Relaxed structures from a DFT study of Cl at the coincidence interface of Ir(111) with two sheets of graphene

They can include metastable forms and reference structures, such as a clean host or a free molecule. Learned potentials proposed many of the starting structures, and made any amorphous part.

A periodic cell (ClIr107), relaxed in r2SCAN+rVV10:
108
Lattice="11.4992 0 0 0 11.4992 0 0 0 11.4992" pbc="T T T"
Ir 0.009 3.845 0
Ir 1.904 5.766 0.003
Ir 0 7.669 0.002
Ir 3.824 7.66 -0.001
Cl 7.338 0.334 0.326
Ir 1.915 0.002 1.913
Ir 0.004 1.922 1.918
Ir 3.823 1.924 1.921
Ir 1.922 3.834 1.913
Ir 5.745 3.847 1.921
Ir 9.593 3.849 1.919
Ir 3.835 5.749 1.914
Ir 0.001 5.75 1.921
Ir 7.668 5.754 1.913
Ir 1.918 7.668 1.922
Ir 5.748 7.666 1.918
Ir 9.585 7.667 1.917
Ir 7.685 9.541 1.939
Ir 0 9.585 1.917
Ir 3.819 9.575 1.919
Ir 9.629 11.484 1.942
Ir 7.72 1.966 1.962
Ir 5.704 11.447 1.961
Ir 0.009 0.003 3.842
Ir 3.832 0.002 3.833
Ir 1.921 1.918 3.831
Ir 5.745 1.925 3.844
Ir 9.593 1.921 3.846
Ir 0.005 3.838 3.834
Ir 3.831 3.838 3.834
Ir 7.668 3.837 3.833
Ir 5.752 5.747 3.831
Ir 1.917 5.752 3.833
Ir 9.585 5.754 3.838
Ir 0.003 7.668 3.831
Ir 3.833 7.664 3.834
Ir 7.666 7.66 3.842
Ir 1.916 9.583 3.838
Ir 5.747 9.575 3.846
Ir 9.588 9.581 3.841
Ir 7.675 11.492 3.826
Ir 5.753 0.001 5.75
Ir 0.001 1.925 5.746
Ir 3.835 1.917 5.744
Ir 7.669 1.916 5.75
Ir 1.917 3.837 5.748
Ir 5.751 3.834 5.745
Ir 9.585 3.841 5.75
Ir 0.002 5.753 5.749
Ir 3.833 5.752 5.749
Ir 1.916 7.667 5.75
Ir 5.744 7.668 5.747
Ir 3.828 9.582 5.75
Ir 1.904 0.005 5.761
Ir 9.585 0.001 5.753
Ir 7.663 5.766 5.762
Ir 9.588 7.666 5.752
Ir 0.004 9.581 5.752
Ir 7.667 9.584 5.751
Ir 0 0.006 7.665
Ir 3.824 0.003 7.656
Ir 1.919 1.924 7.664
Ir 5.748 1.92 7.663
Ir 9.584 1.92 7.665
Ir 0.003 3.834 7.664
Ir 3.832 3.837 7.66
Ir 7.666 3.845 7.657
Ir 1.917 5.753 7.663
Ir 5.744 5.751 7.664
Ir 9.589 5.755 7.662
Ir 3.836 7.667 7.664
Ir 7.664 7.669 7.665
Ir 11.496 7.672 7.669
Ir 1.914 9.58 7.662
Ir 5.749 9.585 7.666
Ir 9.582 9.587 7.67
Ir 7.671 11.497 7.689
Ir 7.684 1.946 9.537
Ir 5.723 11.483 9.537
Ir 1.914 0.001 9.58
Ir 9.581 -0.001 9.583
Ir 0.002 1.919 9.58
Ir 3.821 1.922 9.572
Ir 1.916 3.84 9.58
Ir 9.588 3.846 9.576
Ir 5.747 3.85 9.571
Ir 0.004 5.755 9.577
Ir 3.828 5.753 9.58
Ir 7.668 5.755 9.58
Ir 1.914 7.666 9.577
Ir 5.75 7.669 9.581
Ir 9.581 7.673 9.585
Ir 3.824 9.581 9.576
Ir 7.67 9.587 9.583
Ir 11.495 9.588 9.584
Ir 5.704 1.966 11.445
Ir 1.916 1.916 11.497
Ir 9.629 1.945 11.48
Ir 3.833 3.837 11.497
Ir 7.677 3.83 11.489
Ir 5.753 5.753 11.497
Ir 9.584 5.756 11.497
Ir 7.671 7.693 11.493
Ir 5.724 9.539 11.481
Ir 1.914 9.583 11.496
Ir 9.581 9.587 11.497
Ir 3.839 11.493 11.49
Ir 11.475 11.497 11.493

A periodic cell (ClIr108), relaxed in r2SCAN+rVV10:
109
Lattice="11.4992 0 0 0 11.4992 0 0 0 11.4992" pbc="T T T"
Ir 3.852 0.001 -0.001
Ir 9.564 1.921 0
Ir -0.001 3.855 -0.001
Ir 3.916 3.919 0.002
Ir 9.5 9.502 0.002
Cl 0.957 0.96 0.959
Ir 5.753 0.001 1.919
Ir 9.565 0.002 1.919
Ir 3.853 1.92 1.918
Ir 7.663 1.922 1.919
Ir 5.754 3.841 1.92
Ir 1.918 3.853 1.919
Ir 9.5 3.919 1.915
Ir 3.838 5.756 1.919
Ir 7.651 5.77 1.921
Ir 11.497 5.756 1.92
Ir 1.919 7.665 1.92
Ir 5.766 7.651 1.922
Ir 9.578 7.665 1.919
Ir 3.916 9.502 1.916
Ir 7.662 9.58 1.92
Ir 11.497 9.566 1.918
Ir 11.268 2.154 2.149
Ir 2.151 11.268 2.148
Ir 7.662 -0.001 3.838
Ir 5.754 1.923 3.839
Ir 3.831 3.834 3.832
Ir 7.651 3.841 3.841
Ir 1.919 5.756 3.839
Ir 5.751 5.752 3.839
Ir 9.576 5.767 3.84
Ir 3.839 7.652 3.839
Ir 7.666 7.669 3.839
Ir 11.496 7.664 3.839
Ir 5.765 9.579 3.84
Ir 9.586 9.587 3.832
Ir 0 0.001 3.853
Ir 3.915 0.004 3.917
Ir 1.918 1.92 3.853
Ir 9.501 1.917 3.915
Ir 0.002 3.919 3.916
Ir 1.915 9.504 3.916
Ir 5.749 3.84 5.749
Ir 1.918 0.002 5.753
Ir 9.578 -0.001 5.755
Ir 3.839 1.922 5.755
Ir 7.65 1.924 5.767
Ir 11.497 1.921 5.753
Ir 1.92 3.84 5.754
Ir 9.576 3.843 5.766
Ir 3.839 5.752 5.75
Ir 7.665 5.754 5.752
Ir 11.495 5.769 5.767
Ir 1.923 7.651 5.767
Ir 5.751 7.668 5.752
Ir 9.577 7.669 5.75
Ir 3.839 9.579 5.766
Ir 7.667 9.581 5.75
Ir 11.497 9.58 5.755
Ir 5.766 11.496 5.767
Ir 7.649 11.496 7.649
Ir 3.838 -0.001 7.662
Ir 11.497 0.001 7.663
Ir 1.918 1.922 7.664
Ir 5.767 1.924 7.651
Ir 9.578 1.922 7.662
Ir 3.841 3.841 7.651
Ir 7.666 3.842 7.667
Ir 11.497 3.84 7.662
Ir 1.922 5.769 7.651
Ir 5.751 5.754 7.665
Ir 9.579 5.752 7.667
Ir 3.838 7.669 7.667
Ir 7.665 7.667 7.665
Ir 11.494 7.653 7.65
Ir 1.92 9.58 7.661
Ir 5.75 9.58 7.667
Ir 9.576 9.58 7.651
Ir 9.5 0.006 9.5
Ir 3.914 1.916 9.501
Ir 1.914 3.918 9.502
Ir 0.003 9.503 9.501
Ir 1.917 0.001 9.564
Ir 5.754 0 9.578
Ir -0.001 1.921 9.564
Ir 7.663 1.922 9.578
Ir 5.766 3.842 9.578
Ir 9.585 3.834 9.584
Ir 3.839 5.768 9.577
Ir 7.667 5.752 9.579
Ir 11.496 5.757 9.578
Ir 1.92 7.664 9.578
Ir 5.751 7.669 9.578
Ir 9.577 7.654 9.577
Ir 3.833 9.587 9.585
Ir 7.65 9.579 9.578
Ir 2.15 2.153 11.27
Ir 11.265 11.269 11.267
Ir 7.662 0.001 11.498
Ir 5.753 1.921 11.497
Ir 7.663 3.84 11.497
Ir 1.919 5.755 11.497
Ir 5.767 5.769 11.495
Ir 9.578 5.757 11.497
Ir 3.838 7.665 11.497
Ir 7.649 7.652 11.494
Ir 11.498 7.666 11.497
Ir 1.918 9.567 11.497
Ir 5.754 9.58 11.497

A periodic cell (C64ClIr78), relaxed in r2SCAN+rVV10 with the first 45 atoms held:
143
Lattice="9.4881 2.3477 0 -6.7772 7.0431 0 0 0 21.2201" pbc="T T T"
C 3.05 2.923 15.639
C 5.421 3.511 15.639
C 4.066 3.901 15.63
C 3.727 5.27 15.639
C 1.017 0.967 15.684
C 3.389 1.554 15.655
C 5.76 2.142 15.655
C 0.678 2.336 15.676
C -0.678 2.728 15.681
C 8.132 2.728 15.684
C 1.695 3.314 15.655
C -1.017 4.097 15.677
C 7.792 4.097 15.676
C -2.373 4.488 15.678
C 6.437 4.489 15.655
C 1.356 4.683 15.658
C 0 5.075 15.678
C 2.372 5.661 15.655
C -2.712 5.858 15.677
C 6.098 5.858 15.658
C -4.067 6.249 15.681
C 4.743 6.248 15.655
C -0.339 6.445 15.677
C -1.695 6.837 15.678
C 2.033 7.031 15.676
C 0.677 7.423 15.681
C -4.405 7.619 15.676
C 4.404 7.618 15.676
C 3.049 8.009 15.684
C -2.033 8.207 15.658
C 0.338 8.793 15.676
C 2.71 9.379 15.696
Ir -1.356 2.334 19.129
Ir 1.353 2.339 19.13
Ir 4.063 2.337 19.133
Ir 6.775 2.333 19.13
Ir -2.71 4.682 19.129
Ir 0 4.686 19.129
Ir 2.712 4.686 19.133
Ir 5.422 4.681 19.133
Ir -4.069 7.033 19.129
Ir -1.358 7.031 19.129
Ir 1.357 7.033 19.129
Ir 4.069 7.032 19.13
Ir 2.71 9.379 19.128
Ir -0.003 1.556 0.074
Ir 2.708 1.558 0.066
Ir 5.42 1.558 0.068
Ir -1.358 3.904 0.067
Ir 1.355 3.906 0.068
Ir 4.065 3.905 0.069
Ir 6.776 3.904 0.068
Ir -5.424 6.254 0.064
Ir -2.714 6.254 0.072
Ir -0.002 6.255 0.067
Ir 2.711 6.254 0.074
Ir 5.421 6.253 0.066
Ir 1.353 8.601 0.067
Ir 1.353 0.781 2.254
Ir -2.711 3.126 2.259
Ir -0.003 3.127 2.26
Ir 2.707 3.126 2.259
Ir 5.42 3.124 2.262
Ir 8.128 3.125 2.261
Ir -4.064 5.471 2.254
Ir -1.354 5.472 2.259
Ir 1.352 5.47 2.26
Ir 4.065 5.469 2.26
Ir -2.711 7.823 2.26
Ir -0.002 7.818 2.259
Ir 2.706 7.818 2.255
Ir -1.358 2.336 4.479
Ir 1.351 2.339 4.479
Ir 4.064 2.343 4.478
Ir 6.775 2.343 4.479
Ir -2.716 4.694 4.477
Ir -0.002 4.691 4.473
Ir 2.715 4.694 4.478
Ir 5.42 4.69 4.478
Ir -4.084 7.05 4.456
Ir -1.364 7.042 4.477
Ir 1.358 7.04 4.478
Ir 4.082 7.046 4.455
Ir 2.707 9.369 4.458
Ir -0.001 1.566 6.676
Ir 2.708 1.563 6.667
Ir 5.416 1.562 6.672
Ir -1.356 3.909 6.654
Ir 1.355 3.912 6.655
Ir 4.065 3.911 6.671
Ir 6.775 3.908 6.672
Ir -5.424 6.257 6.654
Ir -2.715 6.256 6.668
Ir -0.005 6.257 6.653
Ir 2.709 6.258 6.667
Ir 5.421 6.257 6.666
Ir 1.352 8.604 6.667
Ir 1.359 0.765 8.833
Ir 0.005 3.024 8.827
Ir -2.748 3.101 8.835
Ir 2.75 3.112 8.837
Ir 8.13 3.115 8.837
Ir -4.088 5.477 8.833
Ir -1.46 5.522 8.816
Ir 1.444 5.539 8.816
Ir 4.075 5.485 8.838
Ir -2.73 7.829 8.838
Ir 2.718 7.837 8.83
Ir -0.01 7.869 8.833
Ir 5.418 3.13 8.851
Cl -0.003 4.72 10.371
C 4.411 2.474 12.414
C 6.785 3.061 12.428
C 5.428 3.452 12.405
C 5.089 4.823 12.418
C -5.416 6.583 12.443
C -4.4 7.562 12.445
C 4.411 7.561 12.436
C -0.333 1.3 12.515
C 2.039 1.888 12.499
C 3.055 2.865 12.476
C 7.801 4.038 12.5
C 2.716 4.235 12.544
C -3.721 4.822 12.477
C 3.733 5.214 12.46
C -2.704 5.8 12.543
C 6.107 5.801 12.476
C 3.395 6.583 12.468
C 2.039 6.972 12.53
C -3.043 7.169 12.465
C -0.671 7.754 12.509
C -2.027 8.147 12.452
C 1.7 8.342 12.473
C 0.346 8.733 12.46
C 2.717 9.322 12.456
C 0.684 2.278 12.597
C -2.027 3.061 12.57
C -1.017 4.034 12.744
C 1.37 4.624 12.718
C -1.356 5.41 12.698
C 1.027 5.999 12.677
C -0.334 6.391 12.666
C 0.348 3.639 12.757

A periodic cell (C64ClIr78), relaxed in r2SCAN+rVV10 with the first 45 atoms held:
143
Lattice="9.4881 2.3477 0 -6.7772 7.0431 0 0 0 21.2201" pbc="T T T"
C 3.05 2.923 15.639
C 5.421 3.511 15.639
C 4.066 3.901 15.63
C 3.727 5.27 15.639
C 1.017 0.967 15.684
C 3.389 1.554 15.655
C 5.76 2.142 15.655
C 0.678 2.336 15.676
C -0.678 2.728 15.681
C 8.132 2.728 15.684
C 1.695 3.314 15.655
C -1.017 4.097 15.677
C 7.792 4.097 15.676
C -2.373 4.488 15.678
C 6.437 4.489 15.655
C 1.356 4.683 15.658
C 0 5.075 15.678
C 2.372 5.661 15.655
C -2.712 5.858 15.677
C 6.098 5.858 15.658
C -4.067 6.249 15.681
C 4.743 6.248 15.655
C -0.339 6.445 15.677
C -1.695 6.837 15.678
C 2.033 7.031 15.676
C 0.677 7.423 15.681
C -4.405 7.619 15.676
C 4.404 7.618 15.676
C 3.049 8.009 15.684
C -2.033 8.207 15.658
C 0.338 8.793 15.676
C 2.71 9.379 15.696
Ir -1.356 2.334 19.129
Ir 1.353 2.339 19.13
Ir 4.063 2.337 19.133
Ir 6.775 2.333 19.13
Ir -2.71 4.682 19.129
Ir 0 4.686 19.129
Ir 2.712 4.686 19.133
Ir 5.422 4.681 19.133
Ir -4.069 7.033 19.129
Ir -1.358 7.031 19.129
Ir 1.357 7.033 19.129
Ir 4.069 7.032 19.13
Ir 2.71 9.379 19.128
Ir 0.003 1.555 0.068
Ir 2.712 1.555 0.069
Ir 5.423 1.554 0.068
Ir -1.354 3.904 0.067
Ir 1.357 3.903 0.073
Ir 4.068 3.902 0.067
Ir 6.779 3.901 0.068
Ir -5.42 6.252 0.067
Ir -2.71 6.251 0.067
Ir 0 6.251 0.066
Ir 2.713 6.252 0.064
Ir 5.423 6.252 0.073
Ir 1.357 8.598 0.074
Ir 1.357 0.774 2.26
Ir -2.704 3.12 2.26
Ir 0.002 3.118 2.26
Ir 2.715 3.117 2.26
Ir 5.428 3.121 2.259
Ir 8.135 3.123 2.261
Ir -4.061 5.47 2.26
Ir -1.352 5.466 2.259
Ir 1.357 5.465 2.254
Ir 4.074 5.467 2.254
Ir -2.707 7.815 2.262
Ir 0.001 7.816 2.261
Ir 2.714 7.819 2.255
Ir -1.35 2.336 4.473
Ir 1.368 2.34 4.477
Ir 4.072 2.336 4.478
Ir 6.783 2.329 4.479
Ir -2.711 4.688 4.478
Ir 0.01 4.686 4.478
Ir 2.734 4.692 4.456
Ir 5.426 4.688 4.477
Ir -4.06 7.032 4.479
Ir -1.35 7.032 4.478
Ir 1.36 7.015 4.458
Ir 4.058 7.043 4.458
Ir 2.715 9.375 4.479
Ir 0.01 1.556 6.653
Ir 2.72 1.556 6.671
Ir 5.429 1.552 6.672
Ir -1.35 3.901 6.654
Ir 1.365 3.904 6.665
Ir 4.076 3.902 6.666
Ir 6.787 3.9 6.655
Ir -2.706 6.249 6.672
Ir 0.006 6.248 6.668
Ir 2.719 6.249 6.655
Ir 5.431 6.247 6.673
Ir -5.415 6.25 6.668
Ir 1.363 8.598 6.674
Ir 1.406 0.755 8.835
Ir 8.15 3.012 8.821
Ir 2.732 3.128 8.838
Ir 5.396 3.093 8.835
Ir -2.8 3.163 8.822
Ir 0.103 3.183 8.811
Ir -4.074 5.472 8.839
Ir -1.355 5.51 8.835
Ir 1.374 5.481 8.833
Ir 4.057 5.469 8.836
Ir 0.007 7.801 8.838
Ir 2.724 7.798 8.833
Ir -2.704 7.815 8.851
Cl -1.32 2.347 10.373
C 4.708 1.191 12.415
C 4.37 2.561 12.424
C 3.011 2.951 12.424
C 2.673 4.32 12.422
C 3.692 5.298 12.421
C 0.979 6.08 12.435
C -0.375 6.471 12.443
C 3.352 6.669 12.427
C 1.996 7.06 12.434
C -3.087 7.255 12.416
C 4.368 7.647 12.445
C -0.713 7.843 12.435
C 2.333 0.604 12.459
C 7.08 1.777 12.528
C 1.993 1.973 12.491
C 5.386 3.538 12.518
C 1.316 4.709 12.466
C -3.764 4.907 12.49
C 5.046 4.908 12.512
C -1.393 5.492 12.505
C -2.748 5.886 12.469
C -5.46 6.669 12.484
C 1.658 8.428 12.518
C 0.642 2.362 12.639
C 9.451 2.364 12.584
C 6.739 3.145 12.64
C 0.302 3.734 12.606
C 6.062 5.886 12.6
C -0.373 1.379 12.738
C -1.056 4.127 12.659
C -2.078 3.151 12.767
C 7.75 4.118 12.817

A periodic cell (C64ClIr78), relaxed in r2SCAN+rVV10 with the first 45 atoms held:
143
Lattice="9.4881 2.3477 0 -6.7772 7.0431 0 0 0 21.2201" pbc="T T T"
C 3.05 2.923 15.639
C 5.421 3.511 15.639
C 4.066 3.901 15.63
C 3.727 5.27 15.639
C 1.017 0.967 15.684
C 3.389 1.554 15.655
C 5.76 2.142 15.655
C 0.678 2.336 15.676
C -0.678 2.728 15.681
C 8.132 2.728 15.684
C 1.695 3.314 15.655
C -1.017 4.097 15.677
C 7.792 4.097 15.676
C -2.373 4.488 15.678
C 6.437 4.489 15.655
C 1.356 4.683 15.658
C 0 5.075 15.678
C 2.372 5.661 15.655
C -2.712 5.858 15.677
C 6.098 5.858 15.658
C -4.067 6.249 15.681
C 4.743 6.248 15.655
C -0.339 6.445 15.677
C -1.695 6.837 15.678
C 2.033 7.031 15.676
C 0.677 7.423 15.681
C -4.405 7.619 15.676
C 4.404 7.618 15.676
C 3.049 8.009 15.684
C -2.033 8.207 15.658
C 0.338 8.793 15.676
C 2.71 9.379 15.696
Ir -1.356 2.334 19.129
Ir 1.353 2.339 19.13
Ir 4.063 2.337 19.133
Ir 6.775 2.333 19.13
Ir -2.71 4.682 19.129
Ir 0 4.686 19.129
Ir 2.712 4.686 19.133
Ir 5.422 4.681 19.133
Ir -4.069 7.033 19.129
Ir -1.358 7.031 19.129
Ir 1.357 7.033 19.129
Ir 4.069 7.032 19.13
Ir 2.71 9.379 19.128
Ir -0.002 1.555 0.068
Ir 2.71 1.554 0.073
Ir 5.421 1.553 0.066
Ir -1.356 3.902 0.067
Ir 1.353 3.902 0.066
Ir 4.065 3.902 0.065
Ir 6.776 3.902 0.073
Ir -2.712 6.25 0.067
Ir -5.422 6.251 0.068
Ir -0.001 6.25 0.067
Ir 2.709 6.251 0.073
Ir 5.421 6.252 0.066
Ir 1.354 8.597 0.068
Ir 1.353 0.77 2.261
Ir -2.71 3.122 2.26
Ir -0.001 3.117 2.259
Ir 2.708 3.117 2.254
Ir 5.425 3.118 2.254
Ir 8.135 3.119 2.261
Ir -4.069 5.469 2.259
Ir -1.356 5.467 2.261
Ir 1.352 5.468 2.26
Ir 4.065 5.471 2.253
Ir -2.711 7.812 2.26
Ir 0.002 7.816 2.259
Ir 2.709 7.817 2.26
Ir -1.362 2.34 4.478
Ir 1.36 2.337 4.478
Ir 4.082 2.342 4.457
Ir 6.774 2.339 4.477
Ir -2.711 4.683 4.478
Ir -0.001 4.684 4.478
Ir 2.709 4.666 4.457
Ir 5.407 4.694 4.457
Ir -4.06 7.034 4.478
Ir -1.356 7.03 4.478
Ir 1.355 7.024 4.478
Ir 4.064 7.027 4.478
Ir 2.711 9.379 4.474
Ir -0.003 1.553 6.654
Ir 2.711 1.553 6.67
Ir 5.423 1.553 6.667
Ir -1.359 3.901 6.672
Ir 1.355 3.898 6.668
Ir 4.066 3.9 6.653
Ir 6.777 3.899 6.67
Ir -5.419 6.25 6.654
Ir 0.001 6.245 6.671
Ir 2.711 6.248 6.671
Ir 5.421 6.249 6.667
Ir -2.709 6.25 6.671
Ir 1.357 8.593 6.653
Ir 1.444 0.833 8.817
Ir -2.726 3.125 8.838
Ir 2.723 3.131 8.834
Ir 5.404 3.121 8.835
Ir -0.006 3.162 8.833
Ir 8.033 3.163 8.816
Ir -4.025 5.45 8.835
Ir 4.072 5.45 8.834
Ir 1.355 5.451 8.839
Ir 2.718 7.705 8.817
Ir -2.699 7.822 8.838
Ir -0.035 7.787 8.835
Ir -1.357 5.466 8.85
Cl 2.711 9.379 10.375
C 4.764 1.189 12.421
C 4.426 2.558 12.405
C 3.068 2.948 12.416
C -3.369 3.536 12.42
C 5.445 3.536 12.418
C -0.997 4.122 12.438
C 2.73 4.319 12.405
C 1.375 4.71 12.421
C 5.103 4.907 12.405
C 3.747 5.3 12.418
C -1.335 5.493 12.402
C -2.692 5.885 12.438
C -0.318 6.472 12.441
C 2.053 1.971 12.535
C -2.012 3.143 12.461
C 6.798 3.145 12.539
C 0.359 3.729 12.458
C -3.709 4.908 12.458
C 1.038 6.082 12.465
C 3.408 6.667 12.539
C -3.032 7.254 12.461
C -0.655 7.841 12.461
C 2.392 0.601 12.588
C -1.673 1.776 12.59
C 7.137 1.775 12.59
C 0.697 2.362 12.583
C -5.063 5.299 12.586
C 2.052 7.058 12.594
C -0.32 1.39 12.735
C -5.396 6.666 12.736
C 1.71 8.424 12.742
C 0.02 0.015 12.861

A periodic cell (C64ClIr78), relaxed in r2SCAN+rVV10 with the first 45 atoms held:
143
Lattice="9.4881 2.3477 0 -6.7772 7.0431 0 0 0 21.2201" pbc="T T T"
C 3.05 2.923 15.639
C 5.421 3.511 15.639
C 4.066 3.901 15.63
C 3.727 5.27 15.639
C 1.017 0.967 15.684
C 3.389 1.554 15.655
C 5.76 2.142 15.655
C 0.678 2.336 15.676
C -0.678 2.728 15.681
C 8.132 2.728 15.684
C 1.695 3.314 15.655
C -1.017 4.097 15.677
C 7.792 4.097 15.676
C -2.373 4.488 15.678
C 6.437 4.489 15.655
C 1.356 4.683 15.658
C 0 5.075 15.678
C 2.372 5.661 15.655
C -2.712 5.858 15.677
C 6.098 5.858 15.658
C -4.067 6.249 15.681
C 4.743 6.248 15.655
C -0.339 6.445 15.677
C -1.695 6.837 15.678
C 2.033 7.031 15.676
C 0.677 7.423 15.681
C -4.405 7.619 15.676
C 4.404 7.618 15.676
C 3.049 8.009 15.684
C -2.033 8.207 15.658
C 0.338 8.793 15.676
C 2.71 9.379 15.696
Ir -1.356 2.334 19.129
Ir 1.353 2.339 19.13
Ir 4.063 2.337 19.133
Ir 6.775 2.333 19.13
Ir -2.71 4.682 19.129
Ir 0 4.686 19.129
Ir 2.712 4.686 19.133
Ir 5.422 4.681 19.133
Ir -4.069 7.033 19.129
Ir -1.358 7.031 19.129
Ir 1.357 7.033 19.129
Ir 4.069 7.032 19.13
Ir 2.71 9.379 19.128
Ir -0.002 1.555 0.067
Ir 2.709 1.556 0.068
Ir 5.421 1.556 0.068
Ir -1.357 3.905 0.071
Ir 1.353 3.905 0.067
Ir 4.066 3.904 0.073
Ir 6.777 3.902 0.066
Ir -5.425 6.251 0.073
Ir -2.713 6.253 0.064
Ir -0.002 6.253 0.067
Ir 2.708 6.253 0.066
Ir 5.42 6.252 0.063
Ir 1.354 8.599 0.068
Ir 1.352 0.777 2.259
Ir -2.709 3.121 2.252
Ir 0.001 3.122 2.259
Ir 2.708 3.12 2.259
Ir 5.421 3.119 2.259
Ir 8.133 3.123 2.259
Ir -4.069 5.474 2.252
Ir -1.355 5.473 2.258
Ir 1.353 5.468 2.257
Ir 4.062 5.468 2.252
Ir -2.714 7.819 2.258
Ir -0.002 7.818 2.261
Ir 2.706 7.819 2.26
Ir -1.36 2.343 4.475
Ir 1.354 2.34 4.471
Ir 4.071 2.343 4.475
Ir 6.776 2.339 4.476
Ir -2.728 4.699 4.454
Ir -0.008 4.692 4.475
Ir 2.714 4.689 4.475
Ir 5.437 4.695 4.454
Ir -4.07 7.031 4.477
Ir -1.357 7.035 4.476
Ir 1.353 7.036 4.477
Ir 4.063 7.019 4.457
Ir 2.709 9.376 4.477
Ir 1.35 3.906 6.65
Ir -0.001 1.557 6.65
Ir 2.711 1.56 6.652
Ir 5.421 1.561 6.669
Ir -1.359 3.906 6.665
Ir 4.065 3.907 6.664
Ir 6.776 3.907 6.663
Ir -5.423 6.256 6.673
Ir -2.714 6.255 6.666
Ir -0.006 6.254 6.67
Ir 2.708 6.251 6.665
Ir 5.419 6.253 6.652
Ir 1.354 8.598 6.669
Ir 1.36 0.669 8.82
Ir -2.733 3.127 8.832
Ir 5.431 3.135 8.835
Ir 8.095 3.098 8.829
Ir -0.106 3.17 8.81
Ir 2.799 3.185 8.811
Ir -4.065 5.454 8.833
Ir -1.374 5.479 8.837
Ir 1.345 5.516 8.83
Ir 4.072 5.484 8.831
Ir -2.673 7.804 8.834
Ir -0.005 7.821 8.847
Ir 2.706 7.805 8.835
Cl 1.35 2.364 10.368
C 6.856 3.095 12.439
C -3.312 3.486 12.411
C 5.498 3.486 12.429
C -3.651 4.857 12.419
C 5.159 4.855 12.416
C -5.007 5.25 12.442
C 3.802 5.244 12.441
C -1.278 5.441 12.445
C -2.635 5.835 12.434
C -0.262 6.42 12.432
C 3.465 6.617 12.423
C 2.11 7.007 12.429
C -0.6 7.79 12.411
C 0.417 8.769 12.429
C -1.617 1.725 12.529
C 4.48 2.507 12.507
C -1.957 3.095 12.493
C -0.939 4.072 12.544
C 1.094 6.026 12.456
C -2.974 7.205 12.501
C -1.957 8.182 12.471
C 1.773 8.379 12.454
C 2.788 4.267 12.57
C 1.431 4.659 12.584
C -5.345 6.617 12.558
C -6.701 7.008 12.569
C -4.327 7.594 12.639
C -0.265 1.334 12.67
C 3.13 2.897 12.655
C 0.411 3.684 12.696
C 2.117 1.917 12.793
C 0.747 2.312 12.827
